Relaxed structures: GaAs/Al0.4375Ga0.5625As0.6875P0.3125 on GaAs(001)

Each layer is strained to the substrate's lattice, and an alloy is one quasirandom cell.

A superlattice of the two layers (Al11As39Ga37P9), relaxed in r2SCAN:
96
Lattice="7.9917 0 0 0 7.9917 0 0 0 33.5568" pbc="T T T"
Ga 0.001 0.009 0.696
Ga 3.995 0.046 0.667
Ga 4.006 3.951 0.687
Ga 7.983 3.988 0.711
As 2.005 0.013 2.099
As 5.986 0.014 2.1
As 2.005 3.984 2.103
As 5.988 3.983 2.121
Ga 1.998 1.998 3.53
Ga 5.993 1.995 3.538
Ga 2.006 5.994 3.505
Ga 5.985 5.998 3.511
As 0.001 1.996 4.945
As 3.994 1.996 4.947
As 0.001 5.996 4.921
As 3.994 5.996 4.936
Ga 0 4.001 6.35
Ga 3.995 3.998 6.355
Ga 0 7.987 6.352
Ga 3.994 7.989 6.357
As 1.996 3.998 7.771
As 5.994 3.998 7.771
As 1.996 7.99 7.771
As 5.994 7.99 7.771
Ga 1.997 1.997 9.187
Ga 5.994 1.997 9.188
Ga 1.997 5.995 9.189
Ga 5.993 5.994 9.191
As 0.001 1.996 10.604
As 3.994 1.996 10.605
As 0.001 5.996 10.605
As 3.994 5.996 10.604
Ga 0 0 12.024
Ga 0.004 3.996 12.015
Ga 3.991 3.997 12.016
Ga 3.995 7.99 12.026
As 1.997 3.997 13.44
As 5.994 3.997 13.419
As 1.996 7.99 13.444
As 5.995 7.989 13.443
Ga 5.994 2.011 14.841
Ga 6.001 5.98 14.849
Ga 1.998 2 14.857
Ga 1.992 5.992 14.863
As 4.005 2.007 16.26
As 7.983 2.003 16.263
As 4.004 5.982 16.265
As 7.985 5.989 16.288
Ga 4.041 0.003 17.656
Al 7.944 0.014 17.678
Ga 3.999 3.991 17.696
Ga 7.99 3.982 17.704
As 2.004 0.009 19.028
P 5.986 0.012 19.037
P 2.005 3.984 19.028
P 5.988 3.985 19.033
Al 5.99 5.988 20.334
Ga 2.041 2.043 20.412
Al 5.953 2.005 20.377
Al 2.003 5.947 20.37
P 4.005 2.003 21.762
As 7.985 2.001 21.778
As 4.004 5.988 21.761
As 7.985 5.991 21.758
Al 3.995 0.043 23.132
Ga 4.002 3.95 23.136
Ga 7.987 4.003 23.187
Al 0.002 7.983 23.185
As 2.015 3.998 24.578
As 5.976 4.001 24.576
As 2.015 7.987 24.577
As 5.977 7.986 24.575
Ga 1.999 1.998 25.985
Ga 5.993 2.006 25.974
Ga 2.052 5.992 26.019
Al 5.944 5.987 26.006
As 4.002 2.007 27.385
As 7.985 2.002 27.389
P 4.005 5.985 27.387
As 7.986 5.986 27.387
Ga 4.034 7.95 28.737
Al 7.948 0.003 28.79
Ga 0 3.99 28.818
Ga 3.996 4.039 28.774
As 2.012 0.002 30.128
P 5.975 0 30.126
P 2.014 3.998 30.125
P 5.977 3.998 30.126
Al 5.989 5.991 31.436
Ga 2.057 2.046 31.5
Al 5.934 2.003 31.454
Al 2.003 5.95 31.478
As 7.98 2.007 32.834
P 4.007 2.01 32.86
As 4.006 5.984 32.865
As 7.982 5.986 32.857
